Relaxed point defects in C3ON2F3 (P21/c)

Each is one defect in a periodic cell, named by the atoms that it adds and removes. Nearby atoms may have rearranged, and its site needn't be the most stable one. Unless it was free, the lattice is the bulk crystal's, which may come from another functional.

O in place of one C atom (C35F36N24O13, charge +2), loosely relaxed in r2SCAN+rVV10:
108
Lattice="-1.9047 4.5815 8.4581 10.7264 4.5815 0.0726 1.9047 9.1631 -8.4581" pbc="T T T"
C 2.29 9.376 -7.933
N 3.305 8.815 -7.347
C 8.753 11.411 -7.217
F 7.615 11.948 -6.737
O 10.68 12.725 -6.484
F 5.972 9.428 -6.373
O 3.711 9.419 -6.255
C 9.891 11.655 -6.257
C 4.984 8.948 -5.658
N 11.634 12.732 -5.475
N 10.214 10.975 -5.208
F 5.034 12.44 -5.192
C 11.309 11.666 -4.758
F 4.937 9.486 -4.459
F 8.169 8.588 -4.055
F 8.088 13.213 -4.148
C 1.353 6.683 -3.676
C 1.314 11.242 -3.655
N 2.455 7.356 -3.215
N 2.404 11.953 -3.222
N 1.002 5.628 -2.952
N 1.04 10.15 -2.961
F 7.59 10.432 -3.028
C 7.785 13.754 -2.952
C 7.825 9.126 -2.867
F 6.664 13.171 -2.494
F 6.698 8.53 -2.441
C 2.75 6.672 -2.158
C 2.77 11.248 -2.201
O 9.7 12.461 -2.199
O 2.011 10.154 -1.985
C 8.922 13.538 -1.988
O 1.939 5.619 -1.936
O 9.62 7.758 -1.916
C 8.929 8.914 -1.856
F 5.006 6.317 -1.631
F 5.02 10.885 -1.645
C 3.876 6.892 -1.18
C 3.899 11.495 -1.232
N 10.658 12.469 -1.202
N 10.695 16.987 -1.233
F 4.132 12.81 -1.113
F 4.118 3.692 -1.026
N 9.253 4.975 -0.962
F 4.108 8.204 -1.013
N 9.258 14.244 -0.957
N 10.579 7.832 -0.919
N 9.311 9.714 -0.912
C 10.351 13.55 -0.503
C 10.338 9.014 -0.356
F 3.571 6.351 0.015
F 7.154 7.296 0.047
F 3.566 11.008 -0.016
F 7.149 11.95 0.046
F 3.483 1.901 0.06
F 7.118 16.557 0.05
C 0.423 9.363 0.559
C 0.421 4.891 0.672
N -0.07 1.482 0.996
N 1.492 8.644 1.027
N 1.499 4.182 1.141
F 6.584 5.471 1.111
F 6.684 10.078 1.075
F 6.652 14.677 1.066
C 6.809 6.782 1.244
N 0.147 10.461 1.247
C 6.868 11.398 1.239
N 0.134 5.981 1.351
F 5.689 7.385 1.666
F 5.716 11.931 1.693
O 0.438 2.036 1.905
O 8.731 12.761 2.02
O 8.653 8.157 2.063
C 1.843 9.341 2.057
C 1.845 4.886 2.17
C 7.924 7.028 2.237
C 7.979 11.666 2.22
O 1.098 10.447 2.257
O 1.091 5.978 2.357
F 4.113 9.659 2.526
F 4.118 5.135 2.69
F 3.094 12.22 2.846
C 2.986 9.101 3.011
C 2.968 4.608 3.138
N 9.573 8.186 3.088
N 9.66 12.79 3.05
F 3.201 7.79 3.178
N 8.275 6.325 3.268
N 8.299 10.984 3.272
C 9.306 7.064 3.769
C 9.356 11.714 3.753
F 2.718 9.661 4.206
F 2.686 5.136 4.34
F 6.192 8.563 4.284
C -0.592 6.74 4.834
F 5.644 5.903 5.343
N 0.495 7.441 5.295
F 5.68 10.418 5.325
N -0.899 5.661 5.528
C 5.887 9.104 5.48
F 4.759 8.538 5.932
O 7.828 7.816 6.226
C 0.831 6.737 6.325
C 7.025 8.867 6.449
O 0.061 5.652 6.536
F 3.067 6.334 6.923
C 1.949 6.969 7.308
C 8.451 8.878 7.93

O in place of one C atom (C35F36N24O13, charge -2), loosely relaxed in r2SCAN+rVV10:
108
Lattice="-1.9047 4.5815 8.4581 10.7264 4.5815 0.0726 1.9047 9.1631 -8.4581" pbc="T T T"
C 2.12 9.475 -7.951
N 3.084 8.694 -7.423
C 8.785 11.392 -7.18
O 4.108 9.619 -6.847
F 7.668 12.03 -6.762
O 10.626 12.74 -6.37
C 9.915 11.614 -6.224
C 4.595 9.218 -5.691
F 4.806 7.874 -5.583
F 5.806 9.821 -5.51
F 5.289 12.534 -5.282
N 11.576 12.738 -5.347
N 10.262 10.882 -5.217
C 11.309 11.614 -4.708
F 3.845 9.562 -4.598
F 8.1 13.076 -4.137
F 8.165 8.661 -4.043
C 1.369 6.614 -3.646
C 1.301 11.302 -3.615
N 2.439 7.332 -3.167
N 2.366 12.023 -3.128
F 7.58 14.946 -3.13
N 1.084 5.525 -2.96
N 1.037 10.188 -2.965
F 7.599 10.455 -2.928
C 7.818 13.638 -2.945
C 7.86 9.138 -2.818
F 6.684 13.072 -2.479
F 6.716 8.533 -2.428
O 9.779 12.4 -2.219
C 2.782 6.627 -2.144
O 9.795 7.855 -2.117
C 2.725 11.292 -2.128
O 2.008 10.173 -1.957
C 8.955 13.433 -1.99
O 2.043 5.528 -1.94
C 8.99 8.899 -1.863
F 4.998 10.906 -1.685
F 5.057 6.306 -1.638
F 4.272 3.647 -1.179
C 3.918 6.887 -1.198
C 3.882 11.506 -1.201
N 10.731 12.434 -1.2
N 10.771 7.865 -1.106
F 4.152 8.205 -1.08
N 10.552 16.934 -1.133
F 4.156 12.81 -1.047
N 9.241 14.127 -0.94
N 9.313 9.591 -0.822
C 10.366 13.48 -0.494
C 10.442 8.931 -0.389
F 3.767 1.862 -0.025
F 3.644 6.385 0.02
F 7.308 7.365 0.002
F 3.635 10.97 0.011
F 7.183 16.451 0.053
F 7.046 12.003 0.158
C 0.408 9.329 0.577
C 0.496 4.786 0.663
N 10.425 6.108 0.887
N 1.722 4.258 1.001
F 6.739 5.525 1.041
N 1.539 8.687 1.02
C 6.96 6.838 1.189
F 6.503 10.175 1.224
F 6.585 14.666 1.169
N 0.036 10.359 1.301
C 6.78 11.48 1.374
N 0.068 5.762 1.45
F 5.777 7.414 1.543
O 0.244 2.249 1.724
F 5.673 12.086 1.85
O 8.803 12.669 2.004
C 1.983 4.899 2.085
C 1.818 9.377 2.076
C 8 7.111 2.229
O 8.528 8.341 2.236
O 0.984 10.395 2.313
C 7.946 11.681 2.299
O 1.067 5.82 2.448
F 4.28 5.244 2.53
F 4.078 9.788 2.574
C 3.141 4.68 3.002
C 2.96 9.184 3.027
N 9.764 12.653 3.014
N 8.384 6.345 3.192
F 3.232 7.876 3.178
N 9.397 8.376 3.33
N 8.219 11.038 3.384
C 9.305 7.158 3.811
C 9.374 11.663 3.785
F 6.209 8.479 4.15
F 2.893 5.228 4.214
F 2.661 9.71 4.23
C -0.559 6.681 4.856
F 5.627 10.321 5.178
N 0.57 7.353 5.254
C 5.879 9.01 5.35
N -0.891 5.654 5.605
F 4.712 8.43 5.731
O 7.726 7.698 6.229
C 0.892 6.685 6.313
C 6.957 8.785 6.356
O 0.089 5.652 6.59
F 3.174 6.286 6.709
C 2.079 6.915 7.205
N 7.21 9.535 7.368
C 8.298 8.894 7.94

O in place of one C atom (C35F36N24O13, charge +1, atomic moments summing to 0.8 μB), loosely relaxed in r2SCAN+rVV10:
108
Lattice="-1.9047 4.5815 8.4581 10.7264 4.5815 0.0726 1.9047 9.1631 -8.4581" pbc="T T T"
C 2.302 9.338 -7.883
N 3.355 8.769 -7.355
C 8.753 11.414 -7.206
F 7.615 11.952 -6.722
O 10.678 12.726 -6.493
F 6.004 9.397 -6.408
C 9.897 11.66 -6.259
O 3.753 9.383 -6.247
C 5.01 8.925 -5.683
N 11.635 12.734 -5.476
N 10.219 10.983 -5.208
F 5.021 12.425 -5.234
C 11.314 11.678 -4.758
F 5.002 9.459 -4.476
F 8.106 8.64 -4.091
F 8.082 13.211 -4.142
C 1.361 6.69 -3.673
C 1.3 11.247 -3.643
N 2.464 7.368 -3.216
N 2.393 11.955 -3.207
N 1.011 5.641 -2.96
N 1.03 10.152 -2.967
F 7.541 10.473 -3.045
C 7.799 9.168 -2.888
C 7.796 13.753 -2.942
F 6.668 13.177 -2.482
F 6.684 8.56 -2.437
C 2.757 6.681 -2.16
C 2.762 11.236 -2.196
O 9.713 12.464 -2.203
O 9.657 7.845 -2.034
O 2.013 10.142 -1.987
C 8.936 13.534 -1.986
O 1.955 5.631 -1.937
C 8.926 8.963 -1.909
F 5.026 10.878 -1.686
F 5.017 6.314 -1.644
C 3.889 6.897 -1.191
C 3.905 11.475 -1.246
N 10.671 12.472 -1.195
N 10.703 16.964 -1.199
F 4.142 12.79 -1.118
F 4.133 3.682 -1.045
N 10.608 7.898 -1.019
F 4.132 8.208 -1.026
N 9.277 4.969 -0.929
N 9.271 9.729 -0.925
N 9.262 14.237 -0.95
C 10.356 13.539 -0.497
C 10.331 9.034 -0.41
F 3.591 6.356 0.006
F 3.603 10.973 -0.03
F 3.512 1.895 0.056
F 7.141 7.32 0.059
F 7.134 11.97 0.056
F 7.103 16.562 0.057
C 0.401 4.891 0.643
C 0.424 9.362 0.571
N -0.067 1.419 1.033
N 1.493 8.64 1.041
N 1.488 4.185 1.1
F 6.572 5.497 1.129
F 6.676 10.084 1.063
F 6.649 14.681 1.077
C 6.866 11.401 1.244
N 0.092 5.954 1.348
C 6.798 6.81 1.259
N 0.139 10.449 1.255
F 5.666 7.407 1.667
F 5.711 11.926 1.705
O 0.439 2.023 1.922
O 8.749 12.738 2.01
C 1.819 4.875 2.144
O 8.598 8.207 2.114
C 1.832 9.335 2.076
C 7.979 11.661 2.222
C 7.904 7.062 2.253
O 1.088 10.433 2.279
O 1.049 5.945 2.362
F 4.109 9.632 2.546
F 4.099 5.125 2.656
F 3.141 12.191 2.822
C 2.972 9.09 3.029
N 9.675 12.761 3.049
C 2.948 4.593 3.101
N 9.525 8.226 3.149
F 3.178 7.777 3.205
N 8.269 6.335 3.261
N 8.276 10.988 3.285
C 9.287 7.09 3.784
C 9.348 11.703 3.758
F 2.715 9.655 4.224
F 2.677 5.115 4.31
F 6.211 8.581 4.313
C -0.604 6.725 4.844
N 0.492 7.423 5.294
F 5.654 5.903 5.354
F 5.707 10.432 5.369
N -0.918 5.66 5.548
C 5.915 9.116 5.514
F 4.783 8.548 5.961
C 0.82 6.729 6.332
O 7.841 7.807 6.253
C 7.051 8.867 6.479
O 0.044 5.656 6.56
F 3.065 6.317 6.899
C 1.951 6.958 7.297
C 8.466 8.853 7.967

O in place of one C atom (C35F36N24O13, charge -1, atomic moments summing to 0.8 μB), loosely relaxed in r2SCAN+rVV10:
108
Lattice="-1.9047 4.5815 8.4581 10.7264 4.5815 0.0726 1.9047 9.1631 -8.4581" pbc="T T T"
C 2.418 9.338 -7.828
C 8.69 11.373 -7.127
O 4.434 9.36 -6.865
F 7.581 11.97 -6.644
O 10.609 12.67 -6.403
O 2.523 10.884 -6.164
C 9.841 11.595 -6.189
C 4.859 8.919 -5.676
F 5.972 9.63 -5.38
N 11.556 12.676 -5.386
F 5.098 12.393 -5.304
N 10.158 10.901 -5.145
F 3.988 9.082 -4.655
C 11.243 11.611 -4.685
F 8.125 8.637 -4.131
F 8.109 13.274 -4.15
C 1.336 11.318 -3.702
C 1.292 6.633 -3.602
N 2.425 12.021 -3.247
N 2.366 7.347 -3.136
F 7.591 10.512 -3.123
C 7.797 9.196 -2.952
N 1.039 10.237 -3.016
C 7.824 13.821 -2.952
N 0.988 5.563 -2.901
F 6.644 8.641 -2.528
F 6.694 13.248 -2.489
O 9.679 7.892 -2.168
C 2.771 11.307 -2.228
O 9.733 12.527 -2.212
C 2.697 6.657 -2.099
C 8.902 8.963 -1.96
O 2.018 10.221 -2.02
C 8.954 13.594 -1.989
O 1.94 5.571 -1.879
F 5.049 10.954 -1.837
F 4.978 6.365 -1.642
C 3.938 11.522 -1.31
F 4.203 3.72 -1.205
C 3.841 6.909 -1.157
N 10.63 7.906 -1.154
N 10.683 12.527 -1.193
N 10.744 17.029 -1.164
F 4.184 12.83 -1.136
F 4.05 8.223 -0.99
N 9.3 5.014 -0.851
N 9.22 9.669 -0.925
N 9.264 14.281 -0.94
C 10.312 8.975 -0.462
C 10.361 13.588 -0.488
F 3.756 1.902 -0.085
F 3.72 10.956 -0.108
F 3.592 6.353 0.045
F 7.141 7.357 0.013
F 7.1 11.987 0.053
F 7.046 16.478 0.117
C 0.379 4.805 0.602
C 0.409 9.394 0.599
N 1.499 4.128 1.009
N 1.53 8.717 1.015
N 1.514 13.095 0.971
F 6.649 5.506 1.069
F 6.57 10.14 1.088
C 6.854 6.822 1.218
F 6.525 14.645 1.184
N -0.003 1.245 1.3
N 0.049 5.84 1.339
C 6.815 11.449 1.258
N 0.043 10.395 1.364
F 5.696 7.381 1.645
F 5.695 12.03 1.722
O 8.769 12.7 1.963
C 1.812 4.787 2.073
O 8.55 8.294 2.099
C 1.817 9.364 2.098
C 7.949 7.103 2.201
C 7.948 11.672 2.221
O 1.014 5.834 2.342
O 0.991 10.378 2.379
F 4.087 5.117 2.541
F 4.116 9.578 2.504
F 3.292 12.182 2.791
C 2.958 4.537 3.012
C 2.968 9.111 3.031
N 9.708 12.704 2.99
N 9.484 8.338 3.147
N 8.353 6.367 3.18
F 3.128 7.789 3.243
N 8.222 11.02 3.301
C 9.34 7.162 3.715
C 9.341 11.687 3.735
F 2.696 5.073 4.222
F 2.762 9.712 4.216
F 6.209 8.677 4.378
C -0.596 6.717 4.812
N 0.517 7.413 5.215
F 5.684 5.967 5.339
N -0.897 5.672 5.548
F 5.719 10.513 5.462
C 5.949 9.195 5.598
F 4.807 8.627 6.046
C 0.865 6.737 6.26
O 7.859 7.881 6.277
O 0.09 5.679 6.529
C 7.083 8.934 6.545
F 3.152 6.394 6.629
C 2.051 6.982 7.15
C 8.514 8.903 8.046

O in place of one N atom (C36F36N23O13, charge +1), loosely relaxed in r2SCAN+rVV10:
108
Lattice="-1.9047 4.5815 8.4581 10.7264 4.5815 0.0726 1.9047 9.1631 -8.4581" pbc="T T T"
C 2.328 9.351 -7.897
C 8.731 11.413 -7.185
F 7.604 11.987 -6.716
C 3.723 9.34 -6.381
O 10.632 12.727 -6.438
C 9.868 11.645 -6.227
O 2.905 10.376 -6.138
F 5.979 9.696 -5.864
C 4.853 9.121 -5.413
N 11.576 12.735 -5.413
F 5.05 12.376 -5.285
F 5.084 7.815 -5.231
N 10.189 10.953 -5.183
C 11.266 11.664 -4.716
F 8.039 8.657 -4.168
F 4.546 9.68 -4.216
F 8.056 13.239 -4.138
C 1.26 11.182 -3.66
C 1.325 6.69 -3.636
N 2.394 7.416 -3.165
O 2.351 11.9 -3.178
F 7.552 10.517 -3.118
C 7.779 9.201 -2.966
N 1.007 10.129 -2.953
N 1.04 5.607 -2.95
C 7.77 13.786 -2.941
F 6.647 8.64 -2.487
F 6.633 13.221 -2.485
O 9.692 7.886 -2.239
O 9.675 12.479 -2.189
C 2.737 6.712 -2.135
C 2.702 11.239 -2.117
C 8.922 8.961 -2.018
C 8.901 13.552 -1.975
O 1.995 5.617 -1.934
O 1.99 10.19 -1.925
F 4.976 11.018 -1.802
F 5.011 6.401 -1.659
N 10.75 17.1 -1.282
C 3.879 6.954 -1.187
N 10.647 7.883 -1.225
C 3.909 11.574 -1.225
N 10.631 12.484 -1.175
F 4.06 12.889 -1.147
F 4.141 3.687 -1.041
N 9.264 5.036 -0.951
F 4.091 8.279 -1.034
N 9.246 9.652 -0.975
N 9.229 14.256 -0.941
C 10.337 8.95 -0.524
C 10.315 13.553 -0.477
F 3.624 1.828 -0.01
F 3.62 6.419 0.019
F 3.689 11.04 -0.027
F 7.122 7.39 0.054
F 7.073 11.928 0.064
F 7.102 16.539 0.073
C 0.398 4.775 0.549
C 0.378 9.377 0.596
N 1.488 4.075 1.009
N 1.472 8.677 1.044
N 1.535 13.258 1.005
F 6.598 5.531 1.08
F 6.597 10.078 1.128
F 6.594 14.682 1.11
N 0.082 5.842 1.249
C 6.827 6.84 1.243
N 0.058 1.216 1.294
N 0.068 10.443 1.3
C 6.825 11.393 1.277
F 5.71 7.418 1.72
F 5.702 11.965 1.758
C 1.813 4.778 2.045
O 8.772 8.113 2.005
O 8.732 12.719 1.994
C 1.793 9.363 2.093
C 7.964 7.055 2.215
C 7.976 11.635 2.215
O 1.038 5.849 2.262
O 1.022 10.437 2.315
F 4.064 9.698 2.549
F 4.069 5.109 2.615
C 2.928 4.533 3.022
N 9.706 8.097 3.019
C 2.942 9.127 3.037
N 9.693 12.732 3.002
F 3.174 7.814 3.19
N 8.257 6.358 3.265
N 8.316 10.943 3.253
C 9.349 7.042 3.718
C 9.397 11.663 3.704
F 2.602 5.041 4.234
F 2.685 9.67 4.24
F 6.161 8.645 4.295
C -0.533 6.69 4.776
N 0.523 7.425 5.258
F 5.669 10.5 5.349
N -0.802 5.592 5.446
F 5.645 5.936 5.355
C 5.898 9.188 5.501
F 4.782 8.617 5.989
O 7.878 7.931 6.169
C 0.869 6.725 6.287
C 7.057 8.957 6.438
O 0.146 5.608 6.474
F 3.126 6.379 6.784
C 2.001 6.962 7.251
C 8.483 8.955 7.926

O in place of one N atom (C36F36N23O13, charge -1), loosely relaxed in r2SCAN+rVV10:
108
Lattice="-1.9047 4.5815 8.4581 10.7264 4.5815 0.0726 1.9047 9.1631 -8.4581" pbc="T T T"
C 2.279 9.31 -7.877
C 8.746 11.4 -7.182
F 7.612 11.972 -6.721
C 3.706 9.311 -6.39
O 10.653 12.705 -6.445
O 2.979 10.421 -6.203
C 9.883 11.632 -6.226
F 5.981 9.661 -5.928
C 4.853 9.083 -5.451
N 11.604 12.711 -5.429
F 5.1 7.77 -5.298
F 5.091 12.387 -5.296
N 10.203 10.942 -5.18
C 11.292 11.647 -4.726
F 8.039 8.683 -4.154
F 4.596 9.62 -4.249
F 8.088 13.25 -4.19
C 1.353 6.675 -3.649
C 1.337 11.268 -3.617
N 2.447 7.377 -3.206
O 2.321 12.07 -3.158
F 7.544 10.535 -3.103
C 7.797 13.782 -2.983
N 1.031 5.625 -2.929
C 7.774 9.223 -2.947
N 1.054 10.234 -2.899
F 6.649 8.652 -2.474
F 6.672 13.193 -2.534
O 9.728 12.504 -2.263
O 9.709 7.929 -2.249
C 2.762 6.705 -2.149
C 8.923 8.987 -2.006
F 4.765 10.975 -2.022
C 8.935 13.56 -2.029
O 1.983 5.639 -1.912
O 1.861 10.334 -1.781
C 2.414 11.669 -1.762
F 5.03 6.356 -1.669
C 3.807 11.634 -1.27
C 3.906 6.944 -1.202
N 10.667 7.922 -1.237
N 10.681 12.507 -1.239
F 4.147 8.249 -1.05
F 4.295 12.898 -1.121
N 10.525 16.944 -1.132
F 4.057 3.639 -1.009
N 9.273 5.1 -0.969
N 9.238 9.663 -0.951
N 9.233 14.236 -0.97
C 10.34 8.967 -0.514
C 10.341 13.558 -0.525
F 3.598 1.762 0.016
F 3.635 6.403 0.006
F 3.827 11.03 -0.048
F 7.144 7.36 0.064
F 7.072 11.929 0.062
F 7.117 16.526 0.076
C 0.4 4.781 0.561
C 0.389 9.378 0.554
N 1.495 4.084 1.012
N 1.501 8.693 0.987
F 6.645 5.497 1.096
F 6.581 10.079 1.121
N 1.442 13.168 1.064
F 6.608 14.669 1.116
N 0.11 1.257 1.245
N 0.079 5.839 1.27
C 6.894 6.807 1.268
N 0.043 10.406 1.296
C 6.825 11.391 1.272
F 5.767 7.377 1.753
F 5.718 11.974 1.773
O 8.81 8.109 1.989
C 1.806 9.362 2.048
O 8.762 12.682 1.985
C 1.807 4.769 2.062
C 8.045 7.027 2.204
C 7.984 11.614 2.205
O 1.031 5.838 2.286
O 1.003 10.401 2.309
F 4.082 9.689 2.535
F 4.065 5.134 2.597
C 2.934 4.533 3.028
N 9.757 8.115 3.028
C 2.948 9.122 2.993
N 9.715 12.683 3.006
F 3.178 7.806 3.146
N 8.358 6.334 3.247
N 8.298 10.925 3.252
C 9.438 7.038 3.723
C 9.391 11.621 3.711
F 2.629 5.044 4.236
F 2.676 9.654 4.202
F 6.177 8.742 4.28
C -0.569 6.64 4.798
F 5.637 5.928 5.317
N 0.52 7.333 5.261
F 5.668 10.583 5.35
N -0.911 5.587 5.513
C 5.898 9.266 5.491
F 4.747 8.694 5.923
C 0.814 6.655 6.324
O 7.682 7.85 6.28
C 7.009 8.997 6.455
O 0.02 5.597 6.552
F 3.097 6.37 6.806
C 1.948 6.9 7.276
C 8.39 8.907 7.988

O in place of one F atom (C36F35N24O13, charge +1), loosely relaxed in r2SCAN+rVV10:
108
Lattice="-1.9047 4.5815 8.4581 10.7264 4.5815 0.0726 1.9047 9.1631 -8.4581" pbc="T T T"
C 2.28 9.305 -8.016
C 8.724 11.342 -7.135
F 7.618 11.892 -6.601
O 10.638 12.712 -6.513
C 3.363 8.779 -6.375
C 9.916 11.606 -6.246
O 2.936 10.012 -6.112
N 11.65 12.737 -5.579
O 4.008 8.027 -5.451
F 5.029 12.314 -5.287
N 10.34 10.917 -5.237
C 11.438 11.653 -4.881
F 8.067 13.336 -4.283
C 3.913 8.136 -4.114
F 7.88 8.826 -4.098
C 1.575 6.698 -3.857
F 3.759 9.382 -3.682
C 1.408 11.338 -3.653
F 5.033 7.61 -3.624
N 2.8 7.257 -3.44
F 7.666 10.79 -3.174
N 2.442 12.082 -3.141
C 7.83 13.866 -3.068
N 1.166 5.79 -3.019
N 1.097 10.264 -2.963
C 7.788 9.477 -2.925
F 6.706 13.314 -2.572
O 9.832 12.598 -2.477
C 3.033 6.67 -2.261
O 9.734 8.128 -2.328
F 6.663 9.07 -2.298
C 2.726 11.417 -2.071
C 8.99 13.59 -2.149
O 2.119 5.791 -1.997
C 8.971 9.192 -2.045
O 1.984 10.315 -1.884
F 4.99 11.122 -1.614
F 5.215 6.234 -1.459
N 10.78 12.547 -1.456
N 10.57 17.13 -1.371
N 10.696 8.068 -1.318
C 4.097 6.898 -1.173
N 9.284 5.244 -1.144
F 4.346 8.209 -1.074
C 3.855 11.649 -1.104
F 4.128 3.729 -1.031
N 9.306 9.832 -0.973
N 9.262 14.18 -1.032
F 4.057 12.953 -0.879
C 10.391 9.098 -0.561
C 10.388 13.501 -0.643
F 3.668 1.858 0.007
F 3.597 6.446 -0.023
F 7.216 7.412 0.034
F 3.606 11.034 0.068
F 7.037 11.958 0.12
F 7.026 16.472 0.114
C 0.445 4.852 0.538
C 0.412 9.252 0.472
N 1.545 8.585 0.877
N 1.185 12.887 0.921
N 1.521 4.12 0.973
F 6.772 5.508 1.023
N 0.232 1.193 1.218
C 6.958 6.824 1.219
F 6.578 10.088 1.159
F 6.617 14.608 1.184
N 0.132 5.889 1.281
N 0.024 10.23 1.253
C 6.809 11.401 1.322
F 5.805 7.338 1.695
F 5.693 11.963 1.839
O 8.855 8.152 1.956
C 1.816 9.205 1.975
O 8.759 12.691 1.987
C 1.833 4.76 2.052
C 8.09 7.073 2.177
C 7.976 11.634 2.243
O 1.071 5.834 2.307
O 0.972 10.205 2.272
F 4.114 4.981 2.509
F 4.04 9.706 2.496
C 2.969 9.01 2.919
C 2.963 4.473 3
F 3.309 7.724 3.032
N 9.795 8.176 2.981
N 9.721 12.705 2.993
N 8.41 6.394 3.228
N 8.303 10.962 3.299
C 9.483 7.117 3.691
C 9.404 11.664 3.725
F 6.124 8.846 4.132
F 2.634 9.484 4.147
F 2.731 5.045 4.195
C -0.533 6.711 4.807
F 5.609 10.689 5.198
F 5.719 6.022 5.256
N 0.534 7.442 5.276
C 5.871 9.379 5.34
N -0.825 5.639 5.502
F 4.762 8.78 5.832
O 7.731 8.025 6.065
C 0.866 6.751 6.318
C 7.024 9.146 6.272
O 0.118 5.662 6.527
F 3.139 6.441 6.773
C 2.01 6.989 7.264
C 8.417 9.059 7.777

O in place of one F atom (C36F35N24O13, charge -1), loosely relaxed in r2SCAN+rVV10:
108
Lattice="-1.9047 4.5815 8.4581 10.7264 4.5815 0.0726 1.9047 9.1631 -8.4581" pbc="T T T"
C 2.287 9.406 -7.863
C 8.724 11.401 -7.177
F 7.604 11.964 -6.714
O 10.649 12.693 -6.451
C 3.696 9.419 -6.361
C 9.868 11.627 -6.225
O 2.864 10.433 -6.105
F 5.97 9.718 -5.839
C 4.832 9.156 -5.409
N 11.609 12.689 -5.441
F 5.048 7.821 -5.326
N 10.192 10.935 -5.182
O 4.976 12.296 -5.081
C 11.289 11.63 -4.734
F 4.547 9.608 -4.179
F 8.047 13.226 -4.163
F 8.046 8.677 -4.143
C 1.346 6.65 -3.656
C 1.318 11.277 -3.638
N 2.441 7.346 -3.209
N 2.369 12.019 -3.164
F 7.545 10.529 -3.09
N 1.069 10.168 -2.979
C 7.772 13.783 -2.974
N 1.021 5.598 -2.941
C 7.78 9.22 -2.937
F 6.654 8.644 -2.464
F 6.66 13.223 -2.473
O 9.706 12.495 -2.251
C 2.754 6.665 -2.155
O 9.693 7.909 -2.224
C 2.749 11.301 -2.163
C 8.924 8.979 -1.993
O 2.036 10.176 -1.976
C 8.925 13.562 -2.025
O 1.972 5.602 -1.923
F 5.026 6.341 -1.691
F 5.016 10.951 -1.665
C 3.896 6.902 -1.205
N 10.648 7.895 -1.202
C 3.89 11.537 -1.213
N 10.665 12.494 -1.241
N 10.655 17.09 -1.18
F 4.135 3.659 -1.053
F 4.123 8.219 -1.052
F 4.127 12.844 -1.05
N 9.25 14.248 -0.978
N 9.244 5.108 -0.95
N 9.243 9.66 -0.942
C 10.335 8.953 -0.487
C 10.347 13.552 -0.533
F 3.623 1.808 -0.005
F 3.639 6.36 -0.008
F 3.606 10.994 -0.005
F 7.08 7.351 0.086
F 7.108 11.951 0.069
F 7.108 16.528 0.079
C 0.408 9.368 0.543
C 0.391 4.755 0.596
N 1.509 8.677 0.983
N 1.504 13.327 1.028
N 1.443 4.021 1.062
F 6.591 5.487 1.114
F 6.608 10.1 1.117
F 6.602 14.665 1.108
N 0.011 1.26 1.337
N 0.091 5.828 1.292
C 6.8 6.797 1.288
N 0.078 10.415 1.265
C 6.846 11.412 1.275
F 5.668 7.363 1.747
F 5.723 11.988 1.752
O 8.671 8.141 2.039
C 1.822 9.352 2.039
O 8.776 12.705 1.981
C 1.791 4.69 2.128
C 7.93 7.044 2.249
C 7.993 11.644 2.219
O 1.034 5.792 2.323
O 1.033 10.41 2.279
F 4.085 9.721 2.525
F 4.048 5.056 2.574
C 2.965 9.119 2.99
N 9.732 12.711 2.996
C 2.883 4.321 3.127
F 3.215 7.82 3.136
N 9.622 8.165 3.057
N 8.269 6.356 3.289
N 8.306 10.967 3.274
C 9.408 11.661 3.715
C 9.337 7.089 3.753
F 2.683 9.659 4.196
F 2.587 5.181 4.283
F 6.168 8.673 4.31
C -0.535 6.683 4.794
N 0.555 7.382 5.248
F 5.648 5.936 5.32
F 5.649 10.526 5.352
N -0.856 5.625 5.501
C 5.886 9.213 5.511
F 4.759 8.639 5.974
C 0.88 6.686 6.287
O 7.798 7.919 6.26
O 0.099 5.621 6.513
C 7.023 8.991 6.47
F 3.15 6.358 6.814
C 2.01 6.923 7.253
C 8.433 8.997 7.971
